Relaxed point defects in Bi2Se3O10 (C2/c)

Each is one defect in a periodic cell, named by the atoms that it adds and removes. Nearby atoms may have rearranged, and its site needn't be the most stable one. Unless it was free, the lattice is the bulk crystal's, which may come from another functional.

Se in place of one O atom (Bi12O59Se19, charge +4), loosely relaxed in r2SCAN:
90
Lattice="-4.8414 3.7838 -7.4423 3.1583 -7.5676 -7.4482 -7.9997 -11.3514 0.0059" pbc="T T T"
O -2.94 -5.925 -14.244
Se -1.995 -4.88 -13.411
O -4.363 -8.587 -13.188
O -3.551 -3.675 -12.925
O -8.176 -12.163 -12.809
Se -2.954 -2.151 -12.359
Bi -5.639 -10.114 -12.244
O -5.954 -5.694 -12.061
O -5.811 -13.477 -11.859
O -1.874 -5.574 -11.92
O -6.489 -8.142 -11.503
Se -8.911 -11.64 -11.359
O -7.855 -10.334 -10.98
Se -5.412 -6.882 -10.933
O -3.815 -1.959 -10.706
O -3.989 -9.464 -10.495
O -8.444 -12.848 -10.239
Bi -8.787 -8.471 -9.998
Bi -0.611 -5.095 -10.016
O -5.39 -3.883 -9.899
O -5.458 -11.439 -9.624
O -6.241 -6.591 -9.476
Se -4.047 -3.092 -9.374
O -6.093 -14.288 -9.339
Se -4.196 -10.463 -9.188
O -9.847 -10.292 -9.157
O -1.867 -6.743 -9.224
O -2.728 -4.022 -9.215
O -2.82 -11.331 -8.842
O -10.514 -7.372 -8.764
Bi 0.582 -8.983 -8.685
Bi -7.245 -4.804 -8.474
Bi -7.374 -12.22 -8.365
O 0.96 -5.388 -8.409
O -7.646 -1.999 -8.312
O -7.547 -9.17 -8.183
O -4.283 -2.163 -8.057
Se -6.431 -15.314 -7.754
O -0.278 -10.909 -7.815
O -4.424 -9.661 -7.755
Se -2.752 -7.136 -7.837
Se -2.715 0.523 -7.804
O -4.299 -17.241 -7.704
Se -2.758 -14.521 -7.618
O -7.831 -14.333 -7.561
O -8.037 -6.671 -7.402
O -9.521 -4.455 -7.339
Se -7.007 -0.74 -7.33
O -9.544 -12.025 -7.242
O -1.634 -8.377 -7.243
O -5.295 -5.41 -7.078
Se -6.978 -8.059 -7.037
O -5.269 -12.91 -6.855
O -2.291 -5.915 -6.718
O -2.12 -13.314 -6.607
O -10.466 -9.639 -6.576
Bi -10.156 -6.298 -6.372
Bi -2.466 -10.338 -6.318
Bi -2.453 -2.723 -6.191
O -7.001 -3.805 -6.005
O -7 -11.235 -5.934
O -7.819 -8.523 -5.62
O 0.875 -4.877 -5.64
Se -5.603 -4.623 -5.646
Se -5.617 -12.048 -5.49
O -3.593 -0.967 -5.493
O -3.396 -8.368 -5.358
O -4.371 -3.602 -5.207
O -4.401 -10.985 -5.073
Bi -8.996 -10.337 -4.914
Bi -1.524 -6.916 -4.895
O -1.143 -1.989 -4.537
O -5.783 -5.601 -4.328
O -1.701 -4.498 -4.348
O -5.805 -12.932 -4.105
Se -4.302 -0.608 -3.979
O -9.769 -8.372 -3.902
Se -4.383 -8.143 -3.921
Se -0.636 -3.344 -3.598
Se -8.505 -7.219 -3.486
O -3.308 -6.799 -3.484
O -2.995 0.502 -3.393
O -7.415 -9.87 -3.018
O -3.908 -1.932 -2.989
O -3.821 -9.261 -2.807
Bi -4.174 -4.834 -2.465
O -1.497 -3.131 -2.133
O -5.432 -6.516 -1.741
Se -7.253 -10.67 -1.583
O -0.237 -0.631 -1.539

Se in place of one O atom (Bi12O59Se19, charge +6), loosely relaxed in r2SCAN:
90
Lattice="-4.8414 3.7838 -7.4423 3.1583 -7.5676 -7.4482 -7.9997 -11.3514 0.0059" pbc="T T T"
O -4.624 -8.519 -13.095
O -8.242 -12.399 -13.024
Se -2.56 -4.719 -12.958
O -1.302 -3.72 -12.474
Bi -5.52 -10.294 -12.091
O -5.835 -13.392 -12.038
O -6.204 -5.92 -11.846
O -2.8 -5.599 -11.587
Se -9.046 -12.057 -11.531
O -7.91 -10.811 -10.974
O -6.418 -8.479 -11.035
O -3.699 -9.735 -10.714
Se -5.511 -7.007 -10.731
O -3.713 -1.946 -10.713
O -8.477 -13.28 -10.49
Bi -8.741 -8.918 -10.278
Bi -0.825 -4.96 -10.022
O -5.124 -3.931 -9.882
O -5.367 -11.414 -9.812
O -5.962 -14.228 -9.468
Se -3.882 -2.893 -9.383
Se -4 -10.6 -9.314
O -6.37 -6.573 -9.278
O -10.077 -10.368 -9.235
O -1.91 -6.682 -9.194
O -2.748 -11.577 -8.876
O -2.549 -3.758 -8.931
Bi -7.254 -12.56 -8.694
Bi -6.793 -4.498 -8.557
Bi 0.617 -8.696 -8.421
O -7.403 -9.451 -8.308
O 0.563 -5.517 -8.293
O -7.412 -1.682 -8.243
O -4.284 -9.623 -7.993
O -4.288 -2.102 -7.987
Se -2.794 0.579 -7.764
O -4.428 -17.702 -7.744
Se -2.672 -6.986 -7.701
O -9.003 -5.735 -7.732
O -8.019 -14.369 -7.605
O -0.159 -10.618 -7.555
Se -3.196 -14.122 -7.39
Se -6.89 -15.661 -7.21
O -9.635 -11.991 -7.219
Se -6.581 -8.515 -7.236
O -1.579 -8.312 -7.229
O -5.102 -5.152 -7.214
O -5.249 -12.698 -7.143
Se -6.958 -0.522 -7.054
O -5.426 1.975 -6.877
O -10.264 -9.523 -6.669
O -2.084 -5.779 -6.662
Bi -2.395 -2.61 -6.385
Bi -2.429 -10.189 -6.305
O -2.559 -13.226 -6.174
O 0.965 -7.601 -5.99
Bi -10.502 -6.855 -5.962
O -6.845 -3.72 -5.976
O -7.052 -11.401 -5.799
O -7.42 -8.594 -5.83
O 0.426 -4.707 -5.704
Se -5.492 -4.635 -5.662
Se -5.571 -12.073 -5.625
O -3.691 -8.266 -5.497
O -3.713 -1.048 -5.466
O -4.413 -10.998 -5.109
O -4.237 -3.791 -5.004
Bi -9.128 -10.385 -4.918
Bi -0.741 -6.377 -4.939
O -5.827 -5.925 -4.701
O -5.519 -13.268 -4.461
O -1.172 -1.96 -4.543
O -9.697 -8.223 -4.166
Se -4.386 -7.65 -4.127
O -1.611 -4.467 -3.962
Se -4.326 -0.586 -3.955
O -3.095 0.67 -3.6
Se -8.463 -7.052 -3.537
O -3.197 -6.62 -3.517
Se -0.584 -3.118 -3.459
O -7.754 -9.654 -2.986
O -3.871 -9.143 -2.784
O -3.797 -1.771 -2.82
Bi -3.485 -4.353 -2.569
O -0.238 -0.806 -2.11
O -1.6 -2.991 -2.03
O -5.716 -11.037 -1.934
Se -7.479 -10.757 -1.801
Se -5.122 -9.221 -1.616
O -5.096 -6.867 -0.969

Se in place of one O atom (Bi12O59Se19, charge -2), loosely relaxed in r2SCAN:
90
Lattice="-4.8414 3.7838 -7.4423 3.1583 -7.5676 -7.4482 -7.9997 -11.3514 0.0059" pbc="T T T"
O -4.775 -8.497 -13.122
Se -2.454 -4.641 -13.029
O -8.488 -12.313 -12.863
O -1.162 -3.708 -12.571
Bi -5.801 -10.329 -12.416
O -6.068 -13.339 -11.963
O -6.101 -5.872 -11.991
O -2.733 -5.555 -11.683
Se -9.173 -11.903 -11.357
O -6.569 -8.361 -11.144
Se -5.339 -14.505 -10.962
O -8.08 -10.586 -10.995
O -3.618 -2.424 -10.996
O -3.752 -9.77 -10.895
Se -5.523 -7.016 -10.834
O -8.577 -13.074 -10.252
Bi -0.781 -4.951 -10.078
Bi -8.725 -8.647 -10.021
O -5.395 -4.006 -9.982
O -5.418 -11.352 -9.671
Se -4.024 -3.162 -9.556
O -5.924 -14.116 -9.407
Se -4.016 -10.498 -9.431
O -6.217 -6.577 -9.34
O -1.895 -6.694 -9.231
O -9.907 -10.339 -9.08
O -2.765 -11.464 -8.952
O -2.796 -4.139 -9.015
O -10.69 -7.606 -8.839
Bi -7.21 -12.515 -8.523
Bi 0.731 -8.688 -8.527
Bi -7.329 -4.786 -8.366
O 0.544 -5.607 -8.339
O -4.181 -9.415 -8.188
O -7.465 -9.188 -8.198
O -7.707 -1.65 -8.24
Se -2.851 -14.646 -7.907
Se -4.388 -1.73 -7.87
O -4.477 -17.408 -7.805
O -8.027 -14.485 -7.76
Se -2.677 -6.928 -7.723
Se -10.499 -10.655 -7.514
O -0.193 -10.449 -7.488
O -9.823 -4.681 -7.545
O -8.086 -6.725 -7.441
Se -6.922 -15.749 -7.241
O -1.6 -8.22 -7.2
Se -6.882 -7.975 -7.15
Se -7.165 -0.509 -7.154
O -9.313 -11.78 -6.97
O -5.447 -5.012 -7.028
O -5.302 2.043 -6.941
O -5.487 -13.217 -6.841
O -2.25 -13.553 -6.739
O -2.032 -5.715 -6.728
O -9.992 -9.315 -6.524
Bi -2.453 -10.163 -6.38
Bi -10.463 -6.456 -6.336
O -7.524 -3.966 -6.158
O 1.055 -7.545 -6.055
Bi -2.324 -2.93 -6.143
O -6.744 -11.137 -5.926
O 0.307 -4.742 -5.762
O -3.8 -8.596 -5.587
O -7.442 -8.47 -5.609
Se -5.728 -4.006 -5.649
Se -5.586 -12.236 -5.508
O -3.583 -1.103 -5.404
O -4.142 -11.497 -5.178
O -3.711 -4.077 -5.058
Bi -8.711 -10.134 -4.87
Bi -0.822 -6.524 -4.876
O -1.051 -2.241 -4.394
O -5.922 -5.104 -4.325
O -5.918 -13.047 -4.11
Se -4.375 -8.153 -4.022
Se -4.279 -0.545 -3.963
O -9.596 -8.274 -3.843
O -3.213 -6.835 -3.749
O -3.136 0.77 -3.668
O -1.401 -4.759 -3.598
Se -0.464 -3.335 -3.234
O -7.028 -9.541 -3.044
O -3.798 -9.327 -2.978
Bi -4.07 -4.899 -2.97
O -3.749 -1.695 -2.816
O -8.448 -11.605 -2.295
O -5.282 -6.651 -1.921
Se -7.244 -10.589 -1.784
O -1.356 -2.917 -1.838

Se in place of one O atom (Bi12O59Se19, charge -4), loosely relaxed in r2SCAN:
90
Lattice="-4.8414 3.7838 -7.4423 3.1583 -7.5676 -7.4482 -7.9997 -11.3514 0.0059" pbc="T T T"
O -2.254 -4.938 -14.467
O -4.669 -8.496 -13.067
Se -2.518 -3.976 -13.059
O -8.497 -12.395 -12.839
O -8.626 -15.348 -12.518
Bi -5.754 -10.315 -12.456
O -6.248 -5.918 -11.967
O -6.01 -13.459 -11.934
O -2.694 -5.135 -11.78
Se -9.155 -11.916 -11.346
O -6.545 -8.413 -11.13
O -3.719 -2.371 -11.081
O -8.058 -10.588 -11.041
Se -5.541 -7.016 -10.867
O -3.818 -9.677 -10.793
Bi -0.874 -4.904 -10.445
O -8.554 -13.078 -10.234
Bi -8.682 -8.677 -9.995
O -5.392 -4.051 -9.996
O -5.375 -11.489 -9.757
Se -4.054 -3.131 -9.629
O -5.882 -14.17 -9.36
Se -4.08 -10.519 -9.398
O -2.044 -6.688 -9.447
O -6.215 -6.618 -9.35
O -9.811 -10.414 -9.08
O -2.762 -4.034 -9.122
O -2.751 -11.37 -8.914
O -10.744 -7.773 -8.827
Bi -7.186 -12.569 -8.502
Bi 0.673 -8.51 -8.283
O 0.551 -5.659 -8.288
Bi -7.29 -4.804 -8.339
O -7.41 -9.219 -8.207
O -7.706 -1.592 -8.191
O -4.419 -9.57 -8.081
Se -2.811 -6.957 -7.957
O -4.331 -17.286 -7.887
Se -4.376 -1.772 -7.877
Se -2.807 -14.596 -7.832
O -8.005 -14.465 -7.721
Se -10.425 -10.679 -7.504
O -1.839 -8.347 -7.5
O -0.24 -10.426 -7.407
O -8.009 -6.761 -7.432
O -9.704 -4.527 -7.441
Se 1.013 -4.462 -7.221
Se -6.815 -8.015 -7.144
Se -7.149 -0.429 -7.13
O -9.303 -11.878 -6.993
O -5.399 -5.082 -7
O -2.099 -5.844 -6.897
O -5.391 -13.23 -6.828
O -2.242 -13.424 -6.689
O -9.808 -9.368 -6.561
Bi -2.523 -10.18 -6.427
Bi -10.422 -6.562 -6.263
O -7.417 -3.928 -6.156
O 0.449 -7.845 -6.085
Bi -2.257 -2.929 -6.115
O -6.761 -11.228 -5.936
O 0.105 -4.732 -5.766
O -7.362 -8.524 -5.606
Se -5.629 -4.025 -5.649
Se -5.569 -12.279 -5.486
O -3.775 -8.562 -5.509
O -3.603 -1.169 -5.499
O -4.179 -11.467 -5.104
O -3.615 -4.19 -5.071
Bi -0.958 -6.56 -4.994
Bi -8.657 -10.205 -4.796
O -5.885 -5.054 -4.288
O -1.095 -2.223 -4.334
O -5.913 -13.116 -4.112
Se -4.294 -0.589 -4.032
Se -4.408 -8.153 -3.95
O -3.148 0.748 -3.809
O -9.405 -8.387 -3.721
O -3.281 -6.841 -3.619
Se -8.395 -6.992 -3.441
O -1.456 -4.715 -3.439
O -6.852 -9.675 -3.126
Se -0.539 -3.3 -3.108
O -3.837 -9.319 -2.885
Bi -4.007 -4.836 -2.934
O -3.8 -1.718 -2.908
O -8.518 -11.471 -2.298
O -5.359 -6.545 -1.88
Se -7.196 -10.612 -1.8
O -1.376 -2.8 -1.718

Se in place of one O atom (Bi12O59Se19, charge +3, atomic moments summing to 0.9 μB), loosely relaxed in r2SCAN:
90
Lattice="-4.8414 3.7838 -7.4423 3.1583 -7.5676 -7.4482 -7.9997 -11.3514 0.0059" pbc="T T T"
Se -1.777 -4.867 -13.634
O -4.536 -8.516 -13.081
O -8.234 -12.207 -12.823
Se -2.943 -2.297 -12.766
Bi -5.708 -10.142 -12.163
O -5.761 -13.309 -11.984
O -5.977 -5.748 -11.99
O -1.914 -5.111 -11.99
O -4.001 -2.58 -11.518
Se -9.008 -11.751 -11.376
O -6.557 -8.205 -11.269
Se -5.349 -14.598 -10.962
O -7.914 -10.494 -10.9
Se -5.403 -6.929 -10.879
O 0.125 -6.821 -10.92
O -3.911 -9.452 -10.522
O -8.57 -13 -10.289
Bi -8.842 -8.572 -10.022
Bi -0.685 -4.891 -10.022
O -5.525 -3.593 -9.71
O -5.43 -11.359 -9.65
O -6.073 -14.108 -9.467
O -6.032 -6.479 -9.367
O -9.945 -10.371 -9.185
Se -4.157 -10.408 -9.196
O -1.754 -6.639 -9.152
Se -4.078 -2.925 -9.155
O -2.908 -4.088 -8.961
O -2.798 -11.28 -8.796
O -10.549 -7.397 -8.794
Bi 0.625 -8.978 -8.566
O 1.042 -5.365 -8.641
Bi -7.341 -12.336 -8.482
Bi -7.218 -4.785 -8.445
O -7.568 -9.168 -8.223
O -7.786 -1.987 -8.173
O -4.421 -9.587 -7.78
Se -2.671 -7.035 -7.773
Se -2.713 0.425 -7.783
O -4.301 -17.223 -7.729
Se -6.451 -15.413 -7.708
O -7.849 -14.405 -7.657
O -0.281 -10.842 -7.696
Se -2.822 -14.532 -7.552
O -4.404 -2.318 -7.621
O -8.028 -6.677 -7.411
O -1.589 -0.858 -7.379
O -1.652 -8.398 -7.277
O -9.54 -4.433 -7.316
Se -7.097 -0.742 -7.209
Se -6.947 -8.056 -7.1
O -5.302 -5.358 -6.955
O -5.303 -12.908 -6.947
O -5.741 1.455 -6.89
O -10.335 -9.725 -6.599
O -2.146 -5.902 -6.612
O -2.222 -13.334 -6.507
Bi -10.128 -6.303 -6.365
Bi -2.529 -10.269 -6.305
O 1.533 -7.462 -6.347
Bi -2.446 -2.745 -6.171
O -7.11 -11.364 -5.951
O 0.925 -4.857 -6.044
O -6.965 -3.675 -5.911
O -7.675 -8.529 -5.635
Se -5.679 -12.107 -5.547
Se -5.608 -4.547 -5.542
O -3.382 -0.907 -5.407
O -3.49 -8.415 -5.314
O -4.509 -11.005 -5.106
O -4.339 -3.579 -5.06
Bi -8.955 -10.199 -4.836
Bi -1.459 -6.916 -4.676
O -1.047 -2.226 -4.475
O -5.8 -13.071 -4.208
O -5.821 -5.534 -4.23
O -1.722 -4.728 -4.084
O -9.77 -8.19 -4.01
Se -4.218 -0.479 -3.971
Se -4.398 -8.243 -3.847
Se -0.631 -3.519 -3.455
O -3.361 -6.886 -3.349
O -7.324 -9.73 -3.031
O -3.832 -1.745 -2.913
O -3.747 -9.368 -2.772
Bi -4.205 -4.895 -2.427
O -1.517 -3.183 -2.038
O -5.541 -6.48 -1.674
O -0.289 -0.529 -1.725
Se -7.251 -10.61 -1.635

Se in place of one O atom (Bi12O59Se19, charge +1, atomic moments summing to 0.7 μB), loosely relaxed in r2SCAN:
90
Lattice="-4.8414 3.7838 -7.4423 3.1583 -7.5676 -7.4482 -7.9997 -11.3514 0.0059" pbc="T T T"
O -4.614 -8.466 -13.159
O -8.392 -12.379 -12.978
Se -2.452 -4.544 -13.025
O -1.072 -3.726 -12.599
Bi -5.7 -10.227 -12.276
O -5.864 -13.373 -12.095
O -5.984 -5.836 -12.024
O -2.818 -5.347 -11.632
Se -9.071 -11.985 -11.467
O -6.489 -8.361 -11.263
O -7.964 -10.672 -11.073
Se -1.364 -7.644 -11.119
Se -5.34 -7.042 -10.997
O -0.12 -6.462 -10.982
O -3.716 -2.22 -10.89
O -3.69 -9.626 -10.75
O -8.444 -13.16 -10.385
Bi -8.851 -8.807 -10.054
Bi -0.81 -4.573 -10.03
O -5.342 -11.345 -9.776
O -5.36 -3.764 -9.699
O -5.891 -14.069 -9.467
Se -3.975 -10.486 -9.368
O -5.886 -6.599 -9.446
O -9.978 -10.582 -9.256
Se -4.169 -2.622 -9.291
O -2.008 -6.412 -9.195
O -10.749 -7.762 -8.961
O -2.714 -11.458 -8.912
Bi -7.218 -5.046 -8.655
O -2.809 -3.541 -8.737
Bi -7.131 -12.404 -8.629
Bi 0.718 -8.601 -8.497
O 0.576 -5.503 -8.403
O -7.549 -9.517 -8.316
O -7.545 -1.664 -8.267
O -4.235 -9.549 -8.029
O -4.327 -17.349 -7.921
O -8.111 -7.026 -7.863
O -7.94 -14.429 -7.777
Se -2.696 -14.682 -7.728
Se -2.712 -6.914 -7.706
Se -2.636 0.351 -7.741
O -0.167 -10.491 -7.552
O -9.582 -4.652 -7.383
Se -6.847 -15.742 -7.252
Se -7.002 -8.265 -7.284
O -1.604 -8.236 -7.345
O -1.552 -0.961 -7.331
Se -7.053 -0.44 -7.181
O -5.443 -13.038 -6.969
O -5.403 2.068 -6.913
O -5.708 -5.946 -6.799
O -10.075 -9.763 -6.713
O -2.153 -13.508 -6.623
O -2.085 -5.749 -6.644
Bi -1.969 -3.122 -6.532
Bi -2.447 -10.149 -6.378
Bi -10.349 -6.498 -6.37
O 1.155 -7.318 -6.072
O -6.906 -3.755 -6.016
O -6.977 -11.219 -5.932
Se -4.529 -1.941 -5.938
O -7.793 -8.506 -5.771
O 0.267 -4.667 -5.816
Se -5.656 -12.157 -5.573
O -3.633 -8.49 -5.524
Se -5.791 -4.884 -5.543
O -4.273 -4.182 -5.38
O -3.824 -0.393 -5.37
O -4.314 -11.266 -5.201
Bi -8.886 -10.174 -4.82
Bi -0.709 -6.49 -4.774
O -1.194 -2.098 -4.583
O -5.882 -13.115 -4.244
O -6.056 -5.547 -4.061
Se -4.289 -8.144 -3.99
O -9.703 -8.226 -3.869
O -1.575 -4.607 -3.835
O -3.172 -6.843 -3.596
Se -8.471 -6.994 -3.542
Se -0.62 -3.188 -3.414
O -7.019 -9.654 -3.201
O -3.672 -9.366 -2.965
O -3.824 -1.364 -2.844
Bi -3.979 -4.991 -2.617
O -0.542 -0.207 -2.309
O -1.531 -2.84 -2.007
Se -7.235 -10.625 -1.875
O -5.118 -6.673 -1.756

Se in place of one O atom (Bi12O59Se19, charge +5, atomic moments summing to 0.7 μB), loosely relaxed in r2SCAN:
90
Lattice="-4.8414 3.7838 -7.4423 3.1583 -7.5676 -7.4482 -7.9997 -11.3514 0.0059" pbc="T T T"
O -4.932 -8.564 -13.268
O -8.297 -12.191 -13.142
Se -2.536 -4.711 -12.997
O -1.232 -3.724 -12.666
O -5.933 -13.418 -12.092
Bi -5.557 -10.36 -12.106
O -6.086 -6.052 -11.895
O -2.745 -5.527 -11.583
Se -9.138 -11.95 -11.428
Se -5.425 -14.616 -10.996
O -6.363 -8.573 -11
O 0.03 -6.842 -10.98
O -7.967 -10.804 -10.864
O -3.657 -9.826 -10.781
Se -5.405 -7.119 -10.776
O -8.561 -13.237 -10.565
O -3.854 -1.864 -10.553
Bi -8.688 -8.825 -10.124
Bi -0.829 -4.916 -10.02
O -5.286 -11.503 -9.769
O -5.104 -4.026 -9.755
O -6.092 -14.212 -9.488
Se -3.92 -10.639 -9.339
O -10.217 -10.241 -9.262
O -6.252 -6.681 -9.324
Se -3.955 -2.887 -9.271
O -2.004 -6.63 -9.247
O -2.618 -11.56 -8.888
O -2.539 -3.65 -8.887
Bi -7.182 -12.466 -8.622
Bi 0.745 -8.694 -8.428
Bi -6.693 -4.778 -8.398
O -7.584 -1.727 -8.394
O -7.479 -9.614 -8.294
O 0.547 -5.478 -8.297
O -4.183 -9.633 -8.054
O -8.924 -6.198 -8.114
O -4.398 -2.194 -7.839
Se -2.882 0.559 -7.819
O -0.109 -10.633 -7.666
Se -2.608 -7.031 -7.713
O -9.848 -3.854 -7.699
O -7.996 -14.317 -7.518
O -1.497 -8.358 -7.356
O -9.647 -11.966 -7.346
Se -6.851 -15.626 -7.244
Se -7.082 -0.667 -7.157
O -5.357 -12.644 -7.103
Se -6.792 -8.64 -7.081
Se -3.39 -14.628 -6.935
O -5.501 1.88 -6.872
O -10.466 -9.549 -6.666
O -1.949 -5.794 -6.731
O -5.292 -5.527 -6.727
Bi -2.319 -10.278 -6.389
Bi -2.342 -2.568 -6.365
O -2.683 -13.434 -6.068
Bi -10.302 -7.201 -6.133
O 0.984 -7.597 -6.018
O -6.823 -3.552 -6.03
O -8.075 -8.463 -5.949
O 0.649 -4.753 -5.693
Se -5.525 -12.007 -5.561
O -6.949 -11.184 -5.608
O -3.552 -0.901 -5.456
O -3.328 -8.352 -5.415
Se -5.599 -4.506 -5.415
O -4.256 -11.024 -5.139
O -4.246 -3.61 -5.079
Bi -9.143 -10.411 -4.906
Bi -0.725 -6.28 -4.943
O -1.075 -1.798 -4.569
O -5.472 -13.252 -4.465
Se -4.223 -7.542 -4.294
O -1.568 -4.273 -4.196
O -9.853 -8.232 -4.11
O -6.001 -5.317 -4.062
Se -4.294 -0.538 -3.969
O -3.209 -6.266 -3.933
Se -0.516 -3.026 -3.526
O -8.055 -9.705 -2.959
O -3.747 -1.734 -2.857
Bi -3.557 -4.191 -2.697
O -5.778 -11.052 -2.604
O -3.785 -8.444 -2.628
O -1.541 -2.993 -2.109
Se -7.316 -10.842 -2.01
O -0.17 -0.882 -2.035
Se -5.095 -8.964 -1.545
O -7.158 -10.199 -0.487

Se in place of one O atom (Bi12O59Se19, charge -1, atomic moments summing to 0.8 μB), loosely relaxed in r2SCAN:
90
Lattice="-4.8414 3.7838 -7.4423 3.1583 -7.5676 -7.4482 -7.9997 -11.3514 0.0059" pbc="T T T"
O -4.788 -8.46 -13.129
Se -2.456 -4.633 -13.036
O -8.471 -12.329 -12.879
O -1.154 -3.714 -12.576
Bi -5.758 -10.316 -12.388
O -6.003 -13.331 -11.98
O -6.137 -5.926 -11.988
O -2.734 -5.552 -11.691
Se -9.156 -11.93 -11.37
O -6.53 -8.439 -11.144
O 0.022 -6.799 -11.09
O -8.047 -10.623 -11
Se -5.323 -14.503 -10.946
O -3.705 -9.805 -10.936
Se -5.515 -7.059 -10.862
O -3.691 -2.346 -10.946
O -8.557 -13.109 -10.278
Bi -0.792 -4.94 -10.084
Bi -8.726 -8.705 -10.018
O -5.382 -4.073 -9.993
O -5.423 -11.311 -9.695
Se -4.004 -10.491 -9.457
Se -4.059 -3.168 -9.543
O -5.928 -14.096 -9.404
O -6.248 -6.648 -9.371
O -1.907 -6.672 -9.21
O -9.877 -10.41 -9.086
O -2.785 -11.491 -8.952
O -2.781 -4.084 -9.021
O -10.663 -7.628 -8.843
Bi -7.227 -12.501 -8.535
Bi 0.737 -8.649 -8.534
Bi -7.31 -4.87 -8.48
O 0.542 -5.579 -8.337
O -4.14 -9.381 -8.236
O -7.482 -9.227 -8.18
O -4.405 -17.369 -7.817
Se -2.808 -14.637 -7.84
Se -4.507 -1.828 -7.803
O -8.046 -14.454 -7.731
Se -2.691 -6.895 -7.703
Se -10.523 -10.733 -7.54
O -0.211 -10.406 -7.488
O -8.076 -6.74 -7.457
O -9.734 -4.634 -7.447
Se -6.915 -15.718 -7.253
Se -7.186 -0.456 -7.154
O -1.612 -8.167 -7.146
Se -6.893 -8.011 -7.141
O -9.394 -11.96 -7.041
O -5.403 -5.238 -7.025
O -5.322 2.06 -6.958
O -5.501 -13.187 -6.844
O -2.241 -13.508 -6.703
O -2.06 -5.658 -6.716
O -9.982 -9.444 -6.532
Bi -2.481 -10.138 -6.392
Bi -10.431 -6.452 -6.319
O -7.338 -3.838 -6.175
Bi -2.3 -2.799 -6.207
O 1.058 -7.52 -6.045
O -6.772 -11.13 -5.898
O 0.351 -4.725 -5.758
Se -5.636 -4.249 -5.667
O -7.489 -8.459 -5.6
Se -5.597 -12.221 -5.499
O -3.831 -8.592 -5.549
O -3.622 -1.077 -5.408
O -4.154 -11.475 -5.176
O -3.856 -4.003 -5.11
Bi -0.822 -6.461 -4.923
Bi -8.71 -10.133 -4.809
O -1.067 -2.133 -4.411
O -5.926 -5.236 -4.311
O -5.906 -13.051 -4.106
Se -4.389 -8.124 -3.995
Se -4.294 -0.532 -3.945
O -9.596 -8.262 -3.839
O -3.225 -6.813 -3.721
O -1.513 -4.652 -3.729
Se -0.514 -3.286 -3.287
O -6.993 -9.558 -3.063
O -3.792 -9.289 -2.93
Bi -4.088 -4.919 -2.842
O -3.754 -1.692 -2.815
O -8.435 -11.58 -2.272
O -5.235 -6.653 -1.867
O -1.368 -2.89 -1.863
Se -7.203 -10.587 -1.783
O -2.904 -5.372 -0.814

Se in place of one O atom (Bi12O59Se19, charge -3, atomic moments summing to 0.8 μB), loosely relaxed in r2SCAN:
90
Lattice="-4.8414 3.7838 -7.4423 3.1583 -7.5676 -7.4482 -7.9997 -11.3514 0.0059" pbc="T T T"
O -2.252 -4.939 -14.469
O -4.674 -8.464 -13.087
Se -2.505 -3.985 -13.055
O -8.488 -12.421 -12.86
O -8.593 -15.375 -12.534
Bi -5.734 -10.293 -12.436
O -6.25 -5.943 -11.976
O -5.967 -13.469 -11.941
O -2.681 -5.131 -11.765
Se -9.141 -11.946 -11.363
O -6.532 -8.458 -11.162
O -8.037 -10.618 -11.062
O -3.804 -2.325 -11.024
Se -5.536 -7.05 -10.899
O -3.799 -9.694 -10.824
Bi -0.841 -4.89 -10.446
O -8.538 -13.11 -10.258
Bi -8.701 -8.731 -10.004
O -5.378 -4.125 -9.972
O -5.391 -11.459 -9.762
Se -4.076 -3.156 -9.603
O -5.891 -14.17 -9.356
Se -4.085 -10.505 -9.413
O -6.24 -6.674 -9.386
O -2.042 -6.65 -9.405
O -9.804 -10.476 -9.096
O -2.731 -3.981 -9.12
O -2.772 -11.379 -8.914
O -10.737 -7.809 -8.834
Bi -7.201 -12.573 -8.504
Bi -7.281 -4.884 -8.44
Bi 0.675 -8.457 -8.287
O 0.58 -5.658 -8.259
O -7.426 -9.26 -8.212
O -4.394 -9.527 -8.113
O -4.244 -17.248 -7.907
Se -2.813 -6.902 -7.922
Se -2.761 -14.586 -7.767
Se -4.507 -1.827 -7.805
O -8.018 -14.456 -7.673
Se -10.452 -10.743 -7.531
O -8.012 -6.786 -7.454
O -0.261 -10.392 -7.426
O -1.825 -8.268 -7.422
O -9.604 -4.458 -7.327
Se -6.955 -15.798 -7.203
O -9.371 -12.014 -7.053
Se -6.83 -8.058 -7.148
Se -7.163 -0.373 -7.137
O -5.394 -5.292 -6.99
O -2.118 -5.765 -6.858
O -5.377 -13.212 -6.846
O -2.244 -13.371 -6.656
O -9.808 -9.478 -6.572
Bi -2.537 -10.145 -6.436
Bi -10.395 -6.569 -6.248
O -7.264 -3.805 -6.171
Bi -2.248 -2.819 -6.181
O 0.468 -7.837 -6.074
O -6.799 -11.258 -5.941
O 0.192 -4.745 -5.734
Se -5.58 -4.26 -5.655
O -7.405 -8.535 -5.612
Se -5.57 -12.273 -5.497
O -3.786 -8.537 -5.477
O -3.632 -1.148 -5.486
O -4.199 -11.43 -5.113
O -3.796 -4.097 -5.12
Bi -0.948 -6.531 -5.021
Bi -8.66 -10.231 -4.755
O -1.1 -2.11 -4.373
O -5.922 -5.186 -4.274
O -5.89 -13.13 -4.126
Se -4.306 -0.576 -4.01
Se -4.415 -8.113 -3.933
O -3.139 0.746 -3.786
O -9.399 -8.397 -3.712
O -3.286 -6.8 -3.61
O -1.608 -4.593 -3.598
Se -8.385 -7.005 -3.426
O -6.815 -9.71 -3.157
Se -0.596 -3.255 -3.181
O -3.814 -1.714 -2.894
O -3.826 -9.273 -2.849
Bi -4.029 -4.844 -2.8
O -8.519 -11.428 -2.275
Se -7.162 -10.611 -1.805
O -5.306 -6.545 -1.827
O -1.368 -2.765 -1.757
O -2.881 -5.319 -0.775
